Relaxed surfaces of AsZnBe3Te3Li (P3m1)

Miller indices refer to the conventional cell with roughly a = 4.0 Å, c = 12.9 Å. A slab's termination, or an adsorbate's site, needn't be the most stable one. Unless it was free, the lattice is the bulk crystal's, which may come from another functional.

A (0001) slab (2 As, 6 Be, 2 Li, 6 Te and 2 Zn atoms), relaxed in r2SCAN with the first 8 atoms held:
18
Lattice="4.0483 0 0 0 7.0118 0 0 0 27.8956" pbc="T T F"
As 0 0 12.312
Zn 0 2.337 12.279
As 2.024 3.506 12.312
Zn 2.024 5.843 12.279
Be 0 0 14.613
Be 2.024 3.506 14.613
Te 2.024 1.169 15.459
Te 0 4.675 15.459
Li 2.024 5.868 7.822
Te 2.024 1.186 9.085
Te 0 4.662 9.11
Be 0 0.043 10.027
Be 2.024 3.464 10.022
Be 2.024 1.13 17.9
Be 0 4.719 17.921
Te 2.024 3.518 18.776
Te 0 7.003 18.806
Li 0 2.319 20.076

A (0001) slab (1 As, 3 Be, 1 Li, 3 Te and 1 Zn atoms), relaxed in r2SCAN with the first 2 atoms held:
9
Lattice="4.0483 0 0 -2.0241 3.5059 0 0 0 25.6398" pbc="T T F"
Be 2.024 1.169 12.762
Te 0 0 13.644
Zn 0 2.337 7.043
As 0 0 7.276
Be 0 0 9.477
Te 2.024 1.169 10.404
Li 0 2.337 15.231
Be 0 0 16.29
Te 2.024 1.169 17.126
